Relaxed structures: I4/mmm ZrH2(101) on P63/mmc Ru(0001)

9 cells of ZrH2(101) on 14 of Ru(0001), with [1-5-1] along [01-10]; the film is strained by +1.5% and −2.6% in the plane and +0.4% along its normal. The learned potential PET-MAD placed the film on the substrate, for up to three pairs of terminations. DFT then relaxed up to 6 Å on each side of the interface, with the rest of the substrate held and the rest of the film rigid, and the same atoms of each slab alone.

The interface (72 H, 84 Ru and 36 Zr atoms), relaxed in r2SCAN+rVV10:
192
Lattice="-8.0975 -4.6751 0 2.6992 -9.3502 0 0 0 35.84" pbc="T T F"
Ru -5.398 -12.468 6.777
Ru -4.048 -10.131 6.777
Ru -1.349 -10.131 6.777
Ru -5.398 -7.793 6.777
Ru -2.698 -7.793 6.777
Ru 0.001 -7.793 6.777
Ru -6.747 -5.455 6.777
Ru -4.048 -5.455 6.777
Ru -1.349 -5.455 6.777
Ru 1.35 -5.455 6.777
Ru -5.398 -3.118 6.777
Ru -2.698 -3.118 6.777
Ru 0.001 -3.118 6.777
Ru -1.349 -0.78 6.777
Ru -5.398 -10.908 8.83
Ru -2.699 -10.908 8.83
Ru -6.748 -8.571 8.83
Ru -4.049 -8.571 8.83
Ru -1.349 -8.571 8.83
Ru 1.35 -8.571 8.83
Ru -5.398 -6.233 8.83
Ru -2.699 -6.233 8.83
Ru 0 -6.233 8.83
Ru -6.748 -3.896 8.83
Ru -4.049 -3.896 8.83
Ru -1.349 -3.896 8.83
Ru -2.699 -1.558 8.83
Ru 0 -1.558 8.83
Ru -5.399 -12.468 10.981
Ru -4.049 -10.13 10.981
Ru -1.35 -10.13 10.981
Ru -5.399 -7.793 10.981
Ru -2.7 -7.793 10.981
Ru -0.001 -7.793 10.981
Ru -6.749 -5.455 10.981
Ru -4.049 -5.455 10.981
Ru -1.35 -5.455 10.981
Ru 1.349 -5.455 10.981
Ru -5.399 -3.118 10.981
Ru -2.7 -3.118 10.981
Ru -0.001 -3.118 10.981
Ru -1.35 -0.78 10.981
Ru -5.377 -10.912 13.138
Ru 0.009 -10.895 13.145
Ru -4.056 -8.569 13.138
Ru -1.35 -8.58 13.135
Ru 1.366 -8.573 13.135
Ru -6.75 -8.549 13.123
Ru -5.405 -6.225 13.128
Ru -2.711 -6.242 13.114
Ru 0.012 -6.238 13.102
Ru -6.746 -3.894 13.14
Ru -4.056 -3.887 13.138
Ru -1.353 -3.874 13.113
Ru 0.001 -1.542 13.133
Ru -2.688 -10.905 13.153
Ru -1.358 -5.463 15.143
Ru -2.689 -7.807 15.241
Ru 0.024 -7.804 15.214
Ru -4.055 -5.467 15.227
Ru 1.351 -5.42 15.187
Ru -0.018 -3.094 15.239
Ru -5.386 -12.46 15.257
Ru -2.701 -12.466 15.28
Ru -4.048 -10.125 15.291
Ru -1.348 -10.135 15.301
Ru 1.354 -10.116 15.292
Ru -5.404 -7.782 15.256
Ru -6.753 -5.455 15.277
Ru -2.717 -3.122 15.253
Ru -0.007 -6.208 17.166
Ru -6.794 -8.585 17.317
Ru -2.626 -6.25 17.263
Ru -1.378 -3.952 17.267
Ru -4.033 -13.225 17.367
Ru -2.71 -10.889 17.435
Ru -5.447 -10.826 17.372
Ru -4.022 -8.568 17.382
Ru -1.305 -8.567 17.383
Ru 1.367 -8.49 17.373
Ru -5.388 -6.247 17.362
Ru -4.026 -3.93 17.351
Ru -2.73 -1.602 17.398
Ru -0.023 -1.558 17.407
H -5.399 -13.619 18.764
H -7.154 -7.325 18.861
H -4.774 -4.656 18.944
H -6.175 -10.521 19.086
H -0.7 -8.418 19.128
H -3.902 -7.889 19.103
H -2.976 -10.96 19.208
H -2.42 -2.081 19.151
H -1.49 -5.195 19.368
Zr -0.051 -6.524 19.723
Zr -4.806 -11.796 19.821
Zr 0.863 -9.608 19.808
Zr -5.7 -8.584 19.798
Zr -3.378 -5.914 19.783
Zr -6.619 -5.471 19.803
Zr -0.851 -3.309 19.781
Zr -2.472 -9.074 19.877
Zr -4.205 -2.825 19.857
H 0.558 -4.649 20.548
H -0.959 -10.303 20.602
H -4.285 -9.872 20.585
H 1.441 -7.748 20.575
H -1.881 -7.184 20.566
H -5.161 -6.706 20.588
H -2.731 -4.067 20.584
H -6.014 -3.632 20.598
H -0.328 -1.462 20.597
H -4.73 -11.753 21.941
H 0.97 -9.666 21.937
H -5.632 -8.641 21.928
H 0.071 -6.539 21.93
H -3.212 -6.013 21.924
H -6.521 -5.522 21.925
H -0.836 -3.452 21.923
H -2.327 -9.138 21.962
H -4.129 -2.912 21.954
Zr 1.531 -7.785 22.649
Zr -5.043 -6.762 22.649
Zr 0.637 -4.674 22.645
Zr -0.255 -1.561 22.65
Zr -0.857 -10.377 22.665
Zr -4.16 -9.874 22.658
Zr -1.753 -7.252 22.65
Zr -2.661 -4.138 22.662
Zr -5.957 -3.641 22.659
H -5.067 -13.729 23.365
H -2.665 -11.13 23.371
H -5.966 -10.608 23.363
H -0.267 -8.522 23.366
H -3.555 -8.014 23.371
H -6.856 -7.493 23.363
H -1.165 -5.402 23.359
H -4.462 -4.901 23.366
H -2.061 -2.288 23.368
H -0.652 -10.506 24.735
H -3.951 -9.987 24.735
H 1.747 -7.909 24.735
H -1.552 -7.389 24.735
H -4.851 -6.87 24.735
H 0.847 -4.792 24.735
H -2.452 -4.273 24.735
H -5.751 -3.753 24.735
H -0.052 -1.675 24.735
Zr -2.47 -11.244 25.427
Zr -5.77 -10.725 25.427
Zr -0.071 -8.647 25.427
Zr -3.37 -8.127 25.427
Zr -6.669 -7.608 25.427
Zr -0.971 -5.53 25.427
Zr -4.27 -5.011 25.427
Zr -7.569 -4.491 25.427
Zr -1.871 -2.413 25.427
H -4.276 -11.985 26.192
H 1.422 -9.907 26.192
H -1.877 -9.387 26.192
H -5.176 -8.868 26.192
H 0.522 -6.79 26.192
H -2.777 -6.271 26.192
H -6.076 -5.751 26.192
H -0.377 -3.673 26.192
H -3.676 -3.154 26.192
H -2.246 -11.374 27.563
H -5.545 -10.855 27.563
H 0.153 -8.777 27.563
H -3.146 -8.258 27.563
H -6.445 -7.738 27.563
H -0.746 -5.66 27.563
H -4.045 -5.141 27.563
H -7.344 -4.622 27.563
H -1.646 -2.544 27.563
Zr -4.05 -12.117 28.221
Zr -1.65 -9.519 28.221
Zr -4.949 -9 28.221
Zr 0.749 -6.922 28.221
Zr -2.55 -6.403 28.221
Zr -5.849 -5.883 28.221
Zr -0.151 -3.805 28.221
Zr -3.45 -3.286 28.221
Zr -1.05 -0.689 28.221
H -0.211 -10.754 29.096
H -3.51 -10.235 29.096
H 2.188 -8.157 29.096
H -1.111 -7.638 29.096
H -4.41 -7.118 29.096
H 1.289 -5.04 29.096
H -2.01 -4.521 29.096
H -5.309 -4.002 29.096
H 0.389 -1.924 29.096

The strained slab of I4/mmm ZrH2(101) alone (72 H and 36 Zr atoms), relaxed in r2SCAN+rVV10:
108
Lattice="-8.0975 -4.6751 0 2.6992 -9.3502 0 0 0 24" pbc="T T F"
H -3.28 -10.851 6.976
H 2.418 -8.773 6.976
H -0.881 -8.254 6.976
H -4.18 -7.734 6.976
H 1.518 -5.657 6.976
H -1.781 -5.137 6.976
H -5.08 -4.618 6.976
H 0.619 -2.54 6.976
H -2.68 -2.021 6.976
Zr -5.134 -11.555 7.854
Zr 0.564 -9.478 7.854
Zr -2.735 -8.958 7.854
Zr -6.034 -8.439 7.854
Zr -0.335 -6.361 7.854
Zr -3.634 -5.841 7.854
Zr -6.933 -5.322 7.854
Zr -1.235 -3.244 7.854
Zr -4.534 -2.725 7.854
H -3.637 -12.817 8.492
H -1.238 -10.22 8.492
H -4.537 -9.7 8.492
H 1.161 -7.622 8.492
H -2.138 -7.103 8.492
H -5.437 -6.583 8.492
H 0.261 -4.505 8.492
H -3.038 -3.986 8.492
H -0.638 -1.389 8.492
H -4.892 -11.677 9.86
H 0.806 -9.599 9.86
H -2.493 -9.079 9.86
H -5.792 -8.56 9.86
H -0.094 -6.482 9.86
H -3.393 -5.963 9.86
H -6.692 -5.443 9.86
H -0.994 -3.366 9.86
H -4.293 -2.846 9.86
Zr -0.984 -10.343 10.609
Zr -4.283 -9.824 10.609
Zr 1.415 -7.746 10.609
Zr -1.884 -7.226 10.609
Zr -5.183 -6.707 10.609
Zr 0.515 -4.629 10.609
Zr -2.784 -4.11 10.609
Zr -6.082 -3.59 10.609
Zr -0.384 -1.513 10.609
H -5.188 -13.677 11.314
H -2.789 -11.08 11.314
H -6.088 -10.56 11.314
H -0.389 -8.483 11.314
H -3.688 -7.963 11.314
H -6.987 -7.444 11.314
H -1.289 -5.366 11.314
H -4.588 -4.846 11.314
H -2.189 -2.249 11.314
H -0.715 -10.457 12.671
H -4.014 -9.937 12.671
H 1.685 -7.859 12.671
H -1.615 -7.34 12.671
H -4.913 -6.82 12.671
H 0.785 -4.743 12.671
H -2.514 -4.223 12.671
H -5.813 -3.704 12.671
H -0.115 -1.626 12.671
Zr -2.533 -11.194 13.363
Zr -5.832 -10.675 13.363
Zr -0.134 -8.597 13.363
Zr -3.433 -8.078 13.363
Zr -6.732 -7.558 13.363
Zr -1.034 -5.481 13.363
Zr -4.333 -4.961 13.363
Zr -7.632 -4.442 13.363
Zr -1.933 -2.364 13.363
H -4.339 -11.935 14.128
H 1.36 -9.857 14.128
H -1.94 -9.338 14.128
H -5.238 -8.818 14.128
H 0.46 -6.74 14.128
H -2.839 -6.221 14.128
H -6.138 -5.702 14.128
H -0.44 -3.624 14.128
H -3.739 -3.104 14.128
H -2.308 -11.325 15.499
H -5.607 -10.805 15.499
H 0.091 -8.728 15.499
H -3.208 -8.208 15.499
H -6.507 -7.689 15.499
H -0.809 -5.611 15.499
H -4.108 -5.091 15.499
H -7.407 -4.572 15.499
H -1.709 -2.494 15.499
Zr -4.112 -12.067 16.158
Zr 1.586 -9.989 16.158
Zr -1.713 -9.47 16.158
Zr -5.012 -8.95 16.158
Zr 0.686 -6.872 16.158
Zr -2.613 -6.353 16.158
Zr -5.912 -5.834 16.158
Zr -0.213 -3.756 16.158
Zr -3.512 -3.236 16.158
H -0.274 -10.705 17.033
H -3.573 -10.185 17.033
H 2.126 -8.108 17.033
H -1.173 -7.588 17.033
H -4.472 -7.069 17.033
H 1.226 -4.991 17.033
H -2.073 -4.471 17.033
H -5.372 -3.952 17.033
H 0.326 -1.874 17.033
